Relaxed structures from a DFT study of benzaldehyde adsorbed on hydroxylated monoclinic ZrO2(-111), with 4.5 bridging OH per nm²

They can include metastable forms and reference structures, such as a clean host or a free molecule. Learned potentials proposed many of the starting structures, and made any amorphous part.

A slab (C7H18O79Zr36), relaxed in r2SCAN+rVV10 with the first 45 atoms held:
140
Lattice="11.9703 0 0 -4.9808 11.1149 0 0 0 31" pbc="T T F"
H 0.136 2.003 5.001
H 6.455 5.707 5.001
H 0.808 9.414 5
H 7.439 2.711 5.131
H 1.79 6.416 5.131
H -3.862 10.115 5.135
O -0.314 2.757 5.399
O 6.005 6.461 5.4
O 0.357 10.167 5.4
O 7.946 3.331 5.665
O 2.297 7.037 5.664
O -3.355 10.739 5.665
O 10.665 0.424 6.316
O 5.014 4.129 6.315
O -0.636 7.834 6.316
O 4.149 0.677 6.63
O 8.146 0.699 6.563
Zr 9.684 2.355 6.648
O -1.501 4.382 6.631
O 2.496 4.404 6.561
Zr 4.033 6.059 6.648
O -3.155 8.109 6.562
O 4.819 8.087 6.63
Zr -1.617 9.764 6.647
Zr 3.741 2.632 7.046
Zr -1.91 6.337 7.046
Zr 4.411 10.042 7.046
Zr 6.226 0.108 7.101
Zr 0.575 3.813 7.1
Zr 6.894 7.518 7.101
O 1.75 2.014 7.175
O 8.07 5.719 7.178
O 2.42 9.424 7.178
Zr 0.501 0.4 7.405
Zr 6.821 4.106 7.405
Zr 1.17 7.811 7.405
O 5.89 2.14 7.743
O 0.24 5.845 7.743
O 6.559 9.55 7.743
O -0.659 2.231 8.026
O 5.661 5.936 8.027
O 0.011 9.641 8.027
O 8.57 3.07 8.241
O 2.919 6.775 8.241
O -2.731 10.48 8.24
O 3.801 3.008 8.991
O -1.85 6.717 8.982
O 4.46 10.408 8.99
O 6.685 0.193 9.323
O 1.038 3.899 9.316
O 7.346 7.608 9.318
O 0.237 0.311 9.542
O 6.558 4.018 9.548
O 0.917 7.724 9.545
Zr -0.093 5.735 9.836
Zr 6.229 9.443 9.847
Zr 5.561 2.033 9.857
O 4.248 0.466 10.02
O -1.399 4.167 10.018
O 4.917 7.87 10.05
Zr -0.283 2.335 10.167
Zr 6.043 6.041 10.186
Zr 0.388 9.748 10.171
Zr 8.619 3.552 10.255
Zr 2.977 7.259 10.274
Zr -2.682 10.964 10.257
O 9.737 1.721 10.403
O 4.086 5.433 10.429
O -1.56 9.138 10.405
Zr 8.424 0.159 10.589
Zr 2.782 3.85 10.576
Zr -2.876 7.574 10.574
O 1.777 1.866 10.873
O 8.122 5.577 10.852
O 2.448 9.271 10.897
O 7.3 1.997 11.113
O 1.649 5.701 11.107
O -4 9.405 11.109
O -1.092 6.614 11.426
O 5.209 10.303 11.441
O 4.545 2.896 11.463
O -0.243 2.79 12.19
O 6.114 6.481 12.207
O 0.431 10.223 12.2
O 8.99 3.65 12.391
O -2.312 11.058 12.391
O 3.306 7.362 12.492
O 8.08 0.052 12.683
O 2.419 3.733 12.666
O -3.194 7.456 12.666
Zr 1.514 1.763 13.016
Zr 7.869 5.469 12.998
Zr 2.187 9.189 13.034
O 0.264 0.165 13.27
Zr 7.745 2.084 13.329
O 6.569 3.881 13.28
Zr 2.073 5.74 13.258
Zr -3.522 9.493 13.323
Zr 4.577 3.296 13.418
Zr -1.066 6.957 13.369
O 0.934 7.576 13.372
Zr 5.254 10.675 13.383
O 9.82 1.506 13.809
Zr -1.352 3.535 13.78
O 0.137 5.148 13.75
O 4.067 5.276 13.812
O -1.474 8.923 13.805
O 6.513 8.907 13.846
Zr -0.683 10.961 13.787
O 5.83 1.482 13.86
Zr 5.064 7.296 13.861
O 3.317 1.767 14.084
O -2.323 5.465 14.121
O 3.97 9.187 14.109
O 6.872 6.272 14.704
O 0.395 2.561 14.759
O 1.048 9.98 14.787
O 8.632 3.143 15.034
O -2.638 10.569 15.033
H 0.943 3.144 15.297
H 1.568 10.623 15.28
H 1.894 0.216 15.417
H 8.189 3.918 15.399
H 7.312 6.765 15.4
O 2.224 6.436 15.466
H 1.806 7.3 15.583
O 4.468 7.027 15.832
H 5.727 4.924 16.132
C 3.444 6.362 16.36
C 4.913 4.302 16.486
C 3.649 4.877 16.624
H 6.094 2.52 16.663
C 5.107 2.955 16.781
C 2.591 4.09 17.075
C 4.043 2.172 17.221
H 1.61 4.538 17.204
H 3.095 6.837 17.292
H 4.192 1.122 17.447
C 2.786 2.743 17.369
H 1.953 2.14 17.713

A slab (C7H18O79Zr36), relaxed in r2SCAN+rVV10 with the first 45 atoms held:
140
Lattice="11.9703 0 0 -4.9808 11.1149 0 0 0 31" pbc="T T F"
H 0.136 2.003 5.001
H 6.455 5.707 5.001
H 0.808 9.414 5
H 7.439 2.711 5.131
H 1.79 6.416 5.131
H -3.862 10.115 5.135
O -0.314 2.757 5.399
O 6.005 6.461 5.4
O 0.357 10.167 5.4
O 7.946 3.331 5.665
O 2.297 7.037 5.664
O -3.355 10.739 5.665
O 10.665 0.424 6.316
O 5.014 4.129 6.315
O -0.636 7.834 6.316
O 4.149 0.677 6.63
O 8.146 0.699 6.563
Zr 9.684 2.355 6.648
O -1.501 4.382 6.631
O 2.496 4.404 6.561
Zr 4.033 6.059 6.648
O -3.155 8.109 6.562
O 4.819 8.087 6.63
Zr -1.617 9.764 6.647
Zr 3.741 2.632 7.046
Zr -1.91 6.337 7.046
Zr 4.411 10.042 7.046
Zr 6.226 0.108 7.101
Zr 0.575 3.813 7.1
Zr 6.894 7.518 7.101
O 1.75 2.014 7.175
O 8.07 5.719 7.178
O 2.42 9.424 7.178
Zr 0.501 0.4 7.405
Zr 6.821 4.106 7.405
Zr 1.17 7.811 7.405
O 5.89 2.14 7.743
O 0.24 5.845 7.743
O 6.559 9.55 7.743
O -0.659 2.231 8.026
O 5.661 5.936 8.027
O 0.011 9.641 8.027
O 8.57 3.07 8.241
O 2.919 6.775 8.241
O -2.731 10.48 8.24
O 3.801 3.009 8.991
O -1.85 6.718 8.982
O 4.46 10.409 8.99
O 6.684 0.194 9.323
O 1.037 3.9 9.316
O 7.345 7.608 9.318
O 0.237 0.311 9.542
O 6.557 4.018 9.548
O 0.917 7.724 9.545
Zr -0.094 5.735 9.836
Zr 6.229 9.444 9.847
Zr 5.56 2.033 9.857
O 4.247 0.466 10.019
O -1.4 4.168 10.017
O 4.916 7.871 10.05
Zr -0.284 2.336 10.167
Zr 6.043 6.041 10.186
Zr 0.387 9.748 10.17
Zr 8.618 3.553 10.255
Zr 2.977 7.259 10.274
Zr -2.682 10.964 10.257
O 9.736 1.722 10.404
O 4.085 5.433 10.43
O -1.56 9.138 10.407
Zr 8.423 0.16 10.588
Zr 2.781 3.85 10.576
Zr -2.877 7.574 10.574
O 1.776 1.867 10.873
O 8.121 5.577 10.852
O 2.447 9.273 10.895
O 7.299 1.998 11.113
O 1.649 5.701 11.107
O -4 9.406 11.108
O -1.096 6.611 11.425
O 5.208 10.303 11.44
O 4.544 2.896 11.463
O -0.243 2.793 12.19
O 6.114 6.481 12.208
O 0.431 10.228 12.198
O 8.988 3.65 12.392
O -2.313 11.059 12.391
O 3.307 7.364 12.491
O 8.079 0.053 12.682
O 2.418 3.735 12.666
O -3.195 7.456 12.666
Zr 1.513 1.764 13.016
Zr 7.867 5.47 12.999
Zr 2.187 9.191 13.03
O 0.263 0.166 13.268
Zr 7.744 2.085 13.33
O 6.567 3.881 13.279
Zr 2.071 5.743 13.258
Zr -3.524 9.494 13.323
Zr 4.574 3.297 13.418
Zr -1.068 6.959 13.368
O 0.93 7.579 13.355
Zr 5.253 10.675 13.383
O 9.819 1.507 13.809
Zr -1.353 3.536 13.781
O 0.138 5.152 13.756
O 4.064 5.278 13.817
O -1.475 8.924 13.805
O 6.512 8.908 13.845
Zr -0.684 10.962 13.786
O 5.828 1.484 13.866
Zr 5.063 7.297 13.861
O 3.316 1.768 14.083
O -2.324 5.465 14.12
O 3.968 9.188 14.108
O 6.869 6.269 14.704
O 0.393 2.561 14.758
O 1.048 9.976 14.786
O 8.631 3.144 15.034
O -2.639 10.57 15.032
H 0.941 3.141 15.301
H 1.569 10.618 15.279
H 1.893 0.217 15.416
H 8.188 3.918 15.4
H 7.303 6.755 15.409
O 2.229 6.484 15.452
H 1.813 7.349 15.564
O 4.479 7.036 15.837
H 5.695 4.914 16.159
C 3.438 6.396 16.361
C 4.865 4.309 16.509
C 3.613 4.91 16.636
H 6.007 2.503 16.698
C 5.029 2.96 16.808
C 2.535 4.148 17.082
C 3.946 2.2 17.244
H 1.563 4.617 17.201
H 3.087 6.887 17.284
C 2.7 2.797 17.382
H 4.072 1.148 17.473
H 1.853 2.214 17.724

A slab (C7H18O79Zr36), relaxed in r2SCAN+rVV10 with the first 45 atoms held:
140
Lattice="11.9703 0 0 -4.9808 11.1149 0 0 0 31" pbc="T T F"
H 0.136 2.003 5.001
H 6.455 5.707 5.001
H 0.808 9.414 5
H 7.439 2.711 5.131
H 1.79 6.416 5.131
H -3.862 10.115 5.135
O -0.314 2.757 5.399
O 6.005 6.461 5.4
O 0.357 10.167 5.4
O 7.946 3.331 5.665
O 2.297 7.037 5.664
O -3.355 10.739 5.665
O 10.665 0.424 6.316
O 5.014 4.129 6.315
O -0.636 7.834 6.316
O 4.149 0.677 6.63
O 8.146 0.699 6.563
Zr 9.684 2.355 6.648
O -1.501 4.382 6.631
O 2.496 4.404 6.561
Zr 4.033 6.059 6.648
O -3.155 8.109 6.562
O 4.819 8.087 6.63
Zr -1.617 9.764 6.647
Zr 3.741 2.632 7.046
Zr -1.91 6.337 7.046
Zr 4.411 10.042 7.046
Zr 6.226 0.108 7.101
Zr 0.575 3.813 7.1
Zr 6.894 7.518 7.101
O 1.75 2.014 7.175
O 8.07 5.719 7.178
O 2.42 9.424 7.178
Zr 0.501 0.4 7.405
Zr 6.821 4.106 7.405
Zr 1.17 7.811 7.405
O 5.89 2.14 7.743
O 0.24 5.845 7.743
O 6.559 9.55 7.743
O -0.659 2.231 8.026
O 5.661 5.936 8.027
O 0.011 9.641 8.027
O 8.57 3.07 8.241
O 2.919 6.775 8.241
O -2.731 10.48 8.24
O 3.791 3 8.993
O -1.851 6.724 8.992
O 4.466 10.422 8.983
O 6.679 0.197 9.309
O 1.034 3.894 9.326
O 7.356 7.596 9.313
O 0.247 0.317 9.542
O 6.561 4.018 9.546
O 0.91 7.722 9.543
Zr 5.556 2.028 9.846
Zr 6.236 9.437 9.842
Zr -0.096 5.74 9.858
O 4.242 0.461 10.042
O -1.403 4.173 10.022
O 4.922 7.873 10.027
Zr -0.282 2.335 10.166
Zr 6.04 6.041 10.168
Zr 0.399 9.742 10.151
Zr 8.617 3.558 10.257
Zr 2.972 7.254 10.253
Zr -2.685 10.95 10.28
O 9.737 1.734 10.401
O 4.085 5.422 10.405
O -1.548 9.14 10.436
Zr 8.428 0.165 10.575
Zr 2.772 3.859 10.593
Zr -2.872 7.571 10.593
O 1.776 1.853 10.909
O 8.105 5.583 10.886
O 2.469 9.279 10.858
O 7.296 1.993 11.109
O 1.65 5.7 11.112
O -3.997 9.399 11.086
O 5.229 10.341 11.422
O 4.542 2.886 11.451
O -1.106 6.604 11.465
O -0.238 2.805 12.197
O 6.074 6.47 12.189
O 0.498 10.26 12.161
O 8.972 3.644 12.387
O 3.349 7.364 12.389
O -2.356 11.056 12.501
O 8.105 0.045 12.676
O 2.432 3.751 12.693
O -3.203 7.458 12.705
Zr 1.5 1.774 13.046
Zr 7.829 5.477 13.02
Zr 2.227 9.177 13.006
O 0.928 7.598 13.235
Zr 7.784 2.085 13.321
O 6.586 3.878 13.317
Zr 2.096 5.792 13.325
O 0.281 0.159 13.428
Zr 4.586 3.27 13.39
Zr -1.057 7.003 13.419
Zr -3.574 9.433 13.393
Zr 5.262 10.657 13.371
O 6.409 8.835 13.643
Zr -0.572 10.983 13.725
O 5.844 1.491 13.844
O 9.834 1.521 13.787
Zr -1.361 3.545 13.779
O 4.173 5.212 13.812
Zr 4.958 7.248 13.775
O -1.454 9.012 13.789
O 0.186 5.209 13.861
O 3.306 1.768 14.138
O -2.328 5.449 14.07
O 3.976 9.187 14.142
O 1.125 9.969 14.714
O 0.387 2.625 14.78
O 6.731 6.336 14.764
O 8.668 3.142 15.039
O 2.964 6.845 15.024
H 0.885 3.335 15.201
H 7.215 7.053 15.194
H 1.63 10.521 15.317
H 8.203 3.894 15.422
H 2.483 7.58 15.424
O -3.51 9.393 15.475
H 2.792 0.578 15.821
O -1.695 10.862 15.77
H -2.797 7.056 16.044
C -2.523 9.749 16.323
C -1.842 7.322 16.478
H -1.192 5.286 16.632
C -1.535 8.661 16.697
C -0.933 6.322 16.815
H -2.948 10.179 17.244
C -0.323 8.983 17.303
C 0.29 6.653 17.384
H -0.079 10.022 17.486
H 1.008 5.88 17.632
C 0.586 7.988 17.637
H 1.534 8.255 18.089

A slab (C7H18O79Zr36), relaxed in r2SCAN+rVV10 with the first 45 atoms held:
140
Lattice="11.9703 0 0 -4.9808 11.1149 0 0 0 31" pbc="T T F"
H 0.136 2.003 5.001
H 6.455 5.707 5.001
H 0.808 9.414 5
H 7.439 2.711 5.131
H 1.79 6.416 5.131
H -3.862 10.115 5.135
O -0.314 2.757 5.399
O 6.005 6.461 5.4
O 0.357 10.167 5.4
O 7.946 3.331 5.665
O 2.297 7.037 5.664
O -3.355 10.739 5.665
O 10.665 0.424 6.316
O 5.014 4.129 6.315
O -0.636 7.834 6.316
O 4.149 0.677 6.63
O 8.146 0.699 6.563
Zr 9.684 2.355 6.648
O -1.501 4.382 6.631
O 2.496 4.404 6.561
Zr 4.033 6.059 6.648
O -3.155 8.109 6.562
O 4.819 8.087 6.63
Zr -1.617 9.764 6.647
Zr 3.741 2.632 7.046
Zr -1.91 6.337 7.046
Zr 4.411 10.042 7.046
Zr 6.226 0.108 7.101
Zr 0.575 3.813 7.1
Zr 6.894 7.518 7.101
O 1.75 2.014 7.175
O 8.07 5.719 7.178
O 2.42 9.424 7.178
Zr 0.501 0.4 7.405
Zr 6.821 4.106 7.405
Zr 1.17 7.811 7.405
O 5.89 2.14 7.743
O 0.24 5.845 7.743
O 6.559 9.55 7.743
O -0.659 2.231 8.026
O 5.661 5.936 8.027
O 0.011 9.641 8.027
O 8.57 3.07 8.241
O 2.919 6.775 8.241
O -2.731 10.48 8.24
O 3.795 3.011 8.987
O -1.855 6.717 8.992
O 4.469 10.423 8.989
O 6.684 0.195 9.315
O 1.033 3.901 9.319
O 7.359 7.608 9.321
O 0.242 0.312 9.547
O 6.562 4.02 9.546
O 0.912 7.726 9.546
Zr 5.56 2.028 9.842
Zr -0.093 5.739 9.846
Zr 6.237 9.439 9.849
O 4.243 0.463 10.016
O -1.403 4.17 10.019
O 4.916 7.877 10.008
Zr -0.283 2.339 10.167
Zr 6.038 6.045 10.165
Zr 0.387 9.75 10.166
Zr 8.618 3.557 10.263
Zr 2.971 7.263 10.259
Zr -2.685 10.959 10.269
O 9.741 1.727 10.416
O 4.089 5.43 10.416
O -1.559 9.135 10.417
Zr 8.426 0.16 10.582
Zr 2.772 3.865 10.584
Zr -2.876 7.573 10.601
O 1.773 1.871 10.888
O 8.099 5.581 10.886
O 2.45 9.287 10.88
O 7.3 1.992 11.108
O 1.65 5.703 11.113
O -3.999 9.402 11.129
O 4.536 2.879 11.436
O 5.218 10.304 11.442
O -1.102 6.595 11.452
O -0.232 2.818 12.199
O 6.09 6.539 12.18
O 0.453 10.248 12.187
O 8.991 3.651 12.396
O 3.341 7.371 12.391
O -2.32 11.066 12.405
O 8.099 0.052 12.688
O 2.435 3.753 12.684
O -3.201 7.457 12.708
Zr 1.523 1.778 13.028
Zr 7.83 5.489 13.022
Zr 2.196 9.193 13.017
O 6.587 3.877 13.25
O 0.283 0.17 13.336
Zr 7.769 2.082 13.321
Zr 2.122 5.791 13.32
O 0.947 7.593 13.288
Zr 4.599 3.264 13.37
Zr -1.043 6.963 13.395
Zr -3.522 9.482 13.388
Zr 5.275 10.665 13.383
O 9.839 1.516 13.813
Zr -1.353 3.532 13.783
O 4.182 5.214 13.778
Zr 4.976 7.251 13.782
O -1.437 8.934 13.773
O 6.495 8.893 13.835
Zr -0.675 10.966 13.774
O 5.846 1.492 13.871
O 0.197 5.195 13.866
O 3.325 1.775 14.111
O -2.33 5.448 14.109
O 3.986 9.182 14.122
O 6.676 6.265 14.737
O 0.397 2.591 14.777
O 1.071 10.006 14.771
O 8.624 3.131 15.046
O 3.037 6.841 15.027
O -2.56 10.571 15.053
H 0.896 3.287 15.221
H 7.204 6.937 15.216
H 1.581 10.707 15.194
H 1.984 0.221 15.444
H 8.132 3.882 15.396
H 2.577 7.605 15.393
O -3.402 7.715 15.978
H -1.068 8.752 16.402
C -2.852 6.744 16.479
H 8.542 5.819 16.671
C -0.636 7.827 16.769
C -1.449 6.692 16.869
C 0.695 7.738 17.141
H 1.328 8.614 17.066
C -0.923 5.478 17.323
H -1.569 4.606 17.38
C 1.219 6.527 17.591
C 0.413 5.395 17.679
H 2.266 6.463 17.858
H 0.829 4.457 18.025
